Relaxed surfaces of Sc12Ni6Si (Im-3)

Miller indices refer to the conventional cell with roughly a = 9.0 Å. A slab's termination, or an adsorbate's site, needn't be the most stable one. Unless it was free, the lattice is the bulk crystal's, which may come from another functional.

A (321) slab with H added as an adsorbate (HNi24Sc48Si4), relaxed in r2SCAN with the first 38 atoms held:
77
Lattice="7.7337 0 0 -2.5779 19.2912 0 0 0 23.6375" pbc="T T F"
Sc 2.659 18.079 6.29
Sc 2.603 0.884 6.431
Sc 3.103 4.198 6.754
Ni 5.633 4.322 6.798
Sc 1.941 7.434 6.828
Sc -0.82 9.461 6.826
Ni -0.499 6.885 6.901
Ni 3.463 15.651 6.926
Sc 2.432 10.69 7.045
Sc 5.362 13.995 7.088
Sc -2.043 17.614 7.054
Ni 4.117 8.925 7.234
Sc 0.698 15.365 7.171
Sc 7.132 1.487 7.319
Ni 4.482 2.213 7.271
Si -0.017 12.355 7.319
Ni 0.683 17.802 7.569
Sc 0.125 4.697 7.91
Sc 4.957 6.578 7.876
Ni 1.72 0.084 8.585
Sc 5.233 11.343 8.677
Sc 2.442 13.308 8.669
Ni -1.83 15.968 8.717
Sc 4.535 0.362 9.038
Ni 5.815 8.838 8.995
Sc 3.145 16.549 9.042
Sc 2.053 2.457 9.254
Sc 5.106 3.658 9.298
Si 2.58 5.494 9.458
Sc 0.006 7.47 9.514
Ni 7.087 2.253 9.582
Sc 3.135 8.616 9.595
Sc 0.515 10.688 9.563
Ni 4.482 14.233 9.555
Sc -0.577 13.81 9.748
Ni 3.119 11.028 9.796
Sc 0.053 17.031 9.975
Sc 5.006 18.965 10.071
Sc 0.147 4.465 11.063
Sc 5.101 6.395 11.156
Ni 2.036 12.397 11.347
Sc 5.737 9.613 11.391
Sc 2.024 14.811 11.543
Ni 0.658 1.899 11.566
Ni 0.678 9.185 11.59
Sc 4.644 12.74 11.575
Sc 5.152 15.961 11.629
Si 2.576 17.934 11.681
Sc 2.621 0.467 11.818
Sc 5.682 1.69 11.878
Sc 3.188 3.771 12.076
Sc 2.006 6.871 12.092
Ni -0.66 14.581 12.138
Ni -0.76 7.448 12.423
Ni 6.005 4.074 12.534
Sc 2.719 10.117 12.473
Sc -0.078 12.077 12.47
Sc 5.023 18.756 13.233
Sc 0.189 16.844 13.257
Ni 4.481 5.638 13.558
Ni 3.187 1.909 13.837
Si 5.177 11.074 13.821
Sc 0.606 2.734 13.85
Ni 1.04 14.5 13.899
Sc 4.461 8.056 13.971
Sc -0.51 5.782 14.111
Sc -0.207 9.405 14.051
Sc 2.738 12.745 14.094
Ni 1.713 7.785 14.192
Ni -2.084 16.567 14.243
Sc -1.76 13.983 14.311
Sc 3.214 15.998 14.305
Ni -0.493 19.084 14.343
Sc 2.024 19.233 14.373
Sc 5.052 3.241 14.651
Sc 2.448 5.306 14.83
H 0.574 4.369 15.225

A (321) slab with H added as an adsorbate (HNi24Sc48Si4), relaxed in r2SCAN with the first 38 atoms held:
77
Lattice="7.7337 0 0 -2.5779 19.2912 0 0 0 23.6375" pbc="T T F"
Sc 2.659 18.079 6.29
Sc 2.603 0.884 6.431
Sc 3.103 4.198 6.754
Ni 5.633 4.322 6.798
Sc 1.941 7.434 6.828
Sc -0.82 9.461 6.826
Ni -0.499 6.885 6.901
Ni 3.463 15.651 6.926
Sc 2.432 10.69 7.045
Sc 5.362 13.995 7.088
Sc -2.043 17.614 7.054
Ni 4.117 8.925 7.234
Sc 0.698 15.365 7.171
Sc 7.132 1.487 7.319
Ni 4.482 2.213 7.271
Si -0.017 12.355 7.319
Ni 0.683 17.802 7.569
Sc 0.125 4.697 7.91
Sc 4.957 6.578 7.876
Ni 1.72 0.084 8.585
Sc 5.233 11.343 8.677
Sc 2.442 13.308 8.669
Ni -1.83 15.968 8.717
Sc 4.535 0.362 9.038
Ni 5.815 8.838 8.995
Sc 3.145 16.549 9.042
Sc 2.053 2.457 9.254
Sc 5.106 3.658 9.298
Si 2.58 5.494 9.458
Sc 0.006 7.47 9.514
Ni 7.087 2.253 9.582
Sc 3.135 8.616 9.595
Sc 0.515 10.688 9.563
Ni 4.482 14.233 9.555
Sc -0.577 13.81 9.748
Ni 3.119 11.028 9.796
Sc 0.053 17.031 9.975
Sc 5.006 18.965 10.071
Sc 0.149 4.459 11.068
Sc 5.098 6.388 11.163
Sc 5.734 9.609 11.389
Ni 2.013 12.392 11.362
Sc 2.052 14.808 11.541
Ni 0.637 1.872 11.56
Ni 0.676 9.203 11.589
Sc 4.627 12.739 11.558
Sc 5.152 15.955 11.64
Si 2.568 17.943 11.661
Sc 2.629 0.473 11.842
Sc 5.671 1.677 11.885
Sc 3.196 3.765 12.106
Sc 2.007 6.875 12.098
Ni -0.661 14.577 12.129
Ni -0.739 7.438 12.403
Sc 2.724 10.123 12.47
Sc -0.104 12.074 12.484
Ni 6.012 4.047 12.556
Sc 5.014 18.747 13.195
Sc 0.23 16.846 13.25
Ni 4.469 5.613 13.572
Sc 0.605 2.644 13.822
Si 5.176 11.068 13.802
Ni 1.009 14.463 13.837
Ni 3.25 1.905 13.876
Sc 4.45 8.047 13.966
Sc -0.209 9.4 14.042
Sc -0.535 5.804 14.086
Sc 2.798 12.802 14.131
Ni 1.694 7.755 14.225
Sc 5.842 14.021 14.297
Ni -2.042 16.661 14.259
Ni -0.493 19.067 14.333
Sc 3.258 15.879 14.354
Sc 2.044 19.207 14.402
Sc 5.135 3.231 14.708
Sc 2.496 5.331 14.853
H 3.974 14.121 15.239

A (321) slab with H added as an adsorbate (HNi24Sc48Si4), relaxed in r2SCAN with the first 38 atoms held:
77
Lattice="7.7337 0 0 -2.5779 19.2912 0 0 0 23.6375" pbc="T T F"
Sc 2.659 18.079 6.29
Sc 2.603 0.884 6.431
Sc 3.103 4.198 6.754
Ni 5.633 4.322 6.798
Sc 1.941 7.434 6.828
Sc -0.82 9.461 6.826
Ni -0.499 6.885 6.901
Ni 3.463 15.651 6.926
Sc 2.432 10.69 7.045
Sc 5.362 13.995 7.088
Sc -2.043 17.614 7.054
Ni 4.117 8.925 7.234
Sc 0.698 15.365 7.171
Sc 7.132 1.487 7.319
Ni 4.482 2.213 7.271
Si -0.017 12.355 7.319
Ni 0.683 17.802 7.569
Sc 0.125 4.697 7.91
Sc 4.957 6.578 7.876
Ni 1.72 0.084 8.585
Sc 5.233 11.343 8.677
Sc 2.442 13.308 8.669
Ni -1.83 15.968 8.717
Sc 4.535 0.362 9.038
Ni 5.815 8.838 8.995
Sc 3.145 16.549 9.042
Sc 2.053 2.457 9.254
Sc 5.106 3.658 9.298
Si 2.58 5.494 9.458
Sc 0.006 7.47 9.514
Ni 7.087 2.253 9.582
Sc 3.135 8.616 9.595
Sc 0.515 10.688 9.563
Ni 4.482 14.233 9.555
Sc -0.577 13.81 9.748
Ni 3.119 11.028 9.796
Sc 0.053 17.031 9.975
Sc 5.006 18.965 10.071
Sc 0.151 4.466 11.073
Sc 5.086 6.393 11.157
Ni 2.021 12.451 11.275
Sc 5.724 9.616 11.405
Ni 0.652 1.887 11.546
Ni 0.664 9.128 11.511
Sc 4.635 12.732 11.581
Sc 2.04 14.844 11.555
Sc 5.168 15.949 11.625
Si 2.586 17.933 11.691
Sc 2.632 0.493 11.842
Sc 5.685 1.689 11.88
Sc 3.203 3.778 12.093
Sc 2.001 6.894 12.127
Ni -0.634 14.575 12.147
Ni -0.781 7.427 12.422
Ni 6.004 4.077 12.542
Sc 2.644 10.161 12.472
Sc -0.055 12.074 12.496
Sc 5.031 18.74 13.224
Sc 0.185 16.888 13.256
Ni 4.47 5.64 13.577
Sc 0.602 2.639 13.817
Si 5.172 11.069 13.836
Ni 3.254 1.946 13.881
H 1.266 11.091 13.936
Ni 1.02 14.578 13.908
Sc 4.445 8.08 13.966
Sc -0.136 9.384 14.009
Sc 2.665 12.803 14.048
Sc -0.534 5.799 14.113
Ni 1.688 7.654 14.299
Sc -1.806 14.016 14.289
Sc 3.223 16.058 14.297
Ni -2.067 16.594 14.287
Ni -0.481 19.133 14.346
Sc 2.056 19.254 14.392
Sc 5.158 3.249 14.699
Sc 2.506 5.254 14.868

A (321) slab with Cl added as an adsorbate (ClNi24Sc48Si4), relaxed in r2SCAN with the first 38 atoms held:
77
Lattice="7.7337 0 0 -2.5779 19.2912 0 0 0 23.6375" pbc="T T F"
Sc 2.659 18.079 6.29
Sc 2.603 0.884 6.431
Sc 3.103 4.198 6.754
Ni 5.633 4.322 6.798
Sc 1.941 7.434 6.828
Sc -0.82 9.461 6.826
Ni -0.499 6.885 6.901
Ni 3.463 15.651 6.926
Sc 2.432 10.69 7.045
Sc 5.362 13.995 7.088
Sc -2.043 17.614 7.054
Ni 4.117 8.925 7.234
Sc 0.698 15.365 7.171
Sc 7.132 1.487 7.319
Ni 4.482 2.213 7.271
Si -0.017 12.355 7.319
Ni 0.683 17.802 7.569
Sc 0.125 4.697 7.91
Sc 4.957 6.578 7.876
Ni 1.72 0.084 8.585
Sc 5.233 11.343 8.677
Sc 2.442 13.308 8.669
Ni -1.83 15.968 8.717
Sc 4.535 0.362 9.038
Ni 5.815 8.838 8.995
Sc 3.145 16.549 9.042
Sc 2.053 2.457 9.254
Sc 5.106 3.658 9.298
Si 2.58 5.494 9.458
Sc 0.006 7.47 9.514
Ni 7.087 2.253 9.582
Sc 3.135 8.616 9.595
Sc 0.515 10.688 9.563
Ni 4.482 14.233 9.555
Sc -0.577 13.81 9.748
Ni 3.119 11.028 9.796
Sc 0.053 17.031 9.975
Sc 5.006 18.965 10.071
Sc 0.149 4.456 11.09
Sc 5.074 6.392 11.161
Sc 5.73 9.618 11.389
Ni 2.039 12.391 11.353
Ni 0.673 1.864 11.523
Sc 2.027 14.808 11.545
Ni 0.687 9.213 11.575
Sc 4.645 12.739 11.574
Sc 5.156 15.951 11.625
Si 2.583 17.933 11.685
Sc 2.649 0.476 11.833
Sc 5.7 1.692 11.888
Sc 3.197 3.776 12.084
Sc 1.994 6.88 12.116
Ni -0.65 14.584 12.143
Ni 5.921 4.104 12.434
Ni -0.75 7.459 12.363
Sc 2.732 10.121 12.477
Sc -0.077 12.074 12.47
Sc 5.041 18.724 13.219
Sc 0.198 16.856 13.261
Ni 4.442 5.646 13.616
Sc 0.634 2.592 13.818
Si 5.184 11.07 13.823
Ni 3.27 1.963 13.86
Ni 1.043 14.509 13.902
Sc 4.452 8.057 13.986
Sc -0.19 9.381 14.029
Sc -0.574 5.822 14.064
Sc 2.738 12.752 14.091
Ni 1.718 7.727 14.241
Ni -2.076 16.546 14.246
Sc -1.759 13.974 14.309
Sc 3.216 16.006 14.305
Ni -0.471 19.132 14.323
Sc 2.065 19.272 14.381
Sc 5.193 3.304 14.678
Sc 2.447 5.25 14.864
Cl 0.036 4.076 15.937

A (321) slab with Cl added as an adsorbate (ClNi24Sc48Si4), relaxed in r2SCAN with the first 38 atoms held:
77
Lattice="7.7337 0 0 -2.5779 19.2912 0 0 0 23.6375" pbc="T T F"
Sc 2.659 18.079 6.29
Sc 2.603 0.884 6.431
Sc 3.103 4.198 6.754
Ni 5.633 4.322 6.798
Sc 1.941 7.434 6.828
Sc -0.82 9.461 6.826
Ni -0.499 6.885 6.901
Ni 3.463 15.651 6.926
Sc 2.432 10.69 7.045
Sc 5.362 13.995 7.088
Sc -2.043 17.614 7.054
Ni 4.117 8.925 7.234
Sc 0.698 15.365 7.171
Sc 7.132 1.487 7.319
Ni 4.482 2.213 7.271
Si -0.017 12.355 7.319
Ni 0.683 17.802 7.569
Sc 0.125 4.697 7.91
Sc 4.957 6.578 7.876
Ni 1.72 0.084 8.585
Sc 5.233 11.343 8.677
Sc 2.442 13.308 8.669
Ni -1.83 15.968 8.717
Sc 4.535 0.362 9.038
Ni 5.815 8.838 8.995
Sc 3.145 16.549 9.042
Sc 2.053 2.457 9.254
Sc 5.106 3.658 9.298
Si 2.58 5.494 9.458
Sc 0.006 7.47 9.514
Ni 7.087 2.253 9.582
Sc 3.135 8.616 9.595
Sc 0.515 10.688 9.563
Ni 4.482 14.233 9.555
Sc -0.577 13.81 9.748
Ni 3.119 11.028 9.796
Sc 0.053 17.031 9.975
Sc 5.006 18.965 10.071
Sc 0.141 4.462 11.055
Sc 5.1 6.387 11.154
Sc 5.755 9.58 11.391
Ni 2.135 12.414 11.372
Sc 5.083 16.05 11.402
Ni 0.634 1.843 11.563
Ni 0.716 9.215 11.587
Sc 4.7 12.755 11.636
Sc 1.968 14.835 11.591
Sc 2.599 0.421 11.815
Si 2.563 17.901 11.756
Sc 5.679 1.651 11.897
Sc 3.194 3.775 12.036
Sc 2.021 6.868 12.101
Ni -0.772 14.486 12.234
Ni -0.691 7.411 12.353
Sc 0.026 12.021 12.416
Ni 5.974 4.048 12.494
Sc 2.773 10.113 12.489
Sc 5.004 18.72 13.356
Ni 4.779 14.74 13.468
Sc -0.22 16.66 13.453
Ni 4.428 5.591 13.553
Sc 0.581 2.666 13.796
Ni 3.23 2.08 13.862
Si 5.224 10.926 13.858
Ni 0.986 14.384 13.918
Sc 4.487 8.006 13.981
Sc -0.162 9.332 14.033
Sc -0.549 5.796 14.062
Sc 2.933 12.859 14.108
Ni 2.061 0.035 14.2
Ni 1.743 7.687 14.253
Sc 3.009 16.071 14.344
Sc 1.943 19.224 14.32
Sc 5.177 3.27 14.697
Sc -1.398 13.403 14.665
Sc 2.465 5.229 14.838
Cl 3.734 18.09 15.735
